Relaxed crystal structures

CsRb2Au5Zn2 (Amm2), relaxed in r2SCAN:
{"group": "Amm2", "cell": {"a": 7.155, "b": 6.282, "c": 12.33}, "sites": [["Cs", "2a", 0, 0, 0], ["Rb", "2a", 0, 0, 0.3183], ["Rb", "2b", 0.5, 0, 0.1175], ["Au", "2a", 0, 0, 0.6767], ["Au", "4c", 0.305, 0, 0.5427], ["Au", "4e", 0.5, 0.2197, 0.3733], ["Zn", "4c", 0.3202, 0, 0.7608]]}

RbAu3 (P-62m), relaxed in r2SCAN:
{"group": "P-62m", "cell": {"a": 4.789, "c": 6.118}, "sites": [["Rb", "1b", 0, 0, 0.5], ["Au", "3f", 0.3361, 0, 0]]}

CsAu3 (P-62m), relaxed in r2SCAN:
{"group": "P-62m", "cell": {"a": 4.805, "c": 6.387}, "sites": [["Cs", "1b", 0, 0, 0.5], ["Au", "3f", 0.336, 0, 0]]}

CsAu3 (Cmcm), relaxed in r2SCAN:
{"group": "Cmcm", "cell": {"a": 4.758, "b": 8.326, "c": 12.629}, "sites": [["Cs", "4c", 0, 0.3378, 0.25], ["Au", "4a", 0, 0, 0], ["Au", "8f", 0, 0.3332, 0.5148]]}

CsAu3 (R-3m), relaxed in r2SCAN:
{"group": "R-3m", "cell": {"a": 4.782, "c": 18.949}, "sites": [["Cs", "3b", 0, 0, 0.5], ["Au", "3a", 0, 0, 0], ["Au", "6c", 0, 0, 0.3237]]}

CsAu3 (R-3m), relaxed in PBEsol:
{"group": "R-3m", "cell": {"a": 4.74, "c": 18.726}, "sites": [["Cs", "3b", 0, 0, 0.5], ["Au", "3a", 0, 0, 0], ["Au", "6c", 0, 0, 0.3245]]}

CsAu2Zn (R-3m), relaxed in r2SCAN:
{"group": "R-3m", "cell": {"a": 4.618, "c": 19.265}, "sites": [["Cs", "3b", 0, 0, 0.5], ["Zn", "3a", 0, 0, 0], ["Au", "6c", 0, 0, 0.3159]]}

CsAu4 (Fmmm), relaxed in r2SCAN:
{"group": "Fmmm", "cell": {"a": 5.466, "b": 9.545, "c": 12.808}, "sites": [["Cs", "4a", 0, 0, 0], ["Au", "8i", 0, 0, 0.2618], ["Au", "8f", 0.25, 0.25, 0.25]]}

CsAu3 (R-3), relaxed in r2SCAN:
{"group": "R-3", "cell": {"a": 7.212, "c": 17.432}, "sites": [["Cs", "6c", 0, 0, 0.1489], ["Au", "18f", 0.4213, 0.1384, -0.0034]]}

CsAu3 (P6/mmm), relaxed in r2SCAN:
{"group": "P6/mmm", "cell": {"a": 5.375, "c": 5.227}, "sites": [["Cs", "1a", 0, 0, 0], ["Au", "3g", 0.5, 0, 0.5]]}
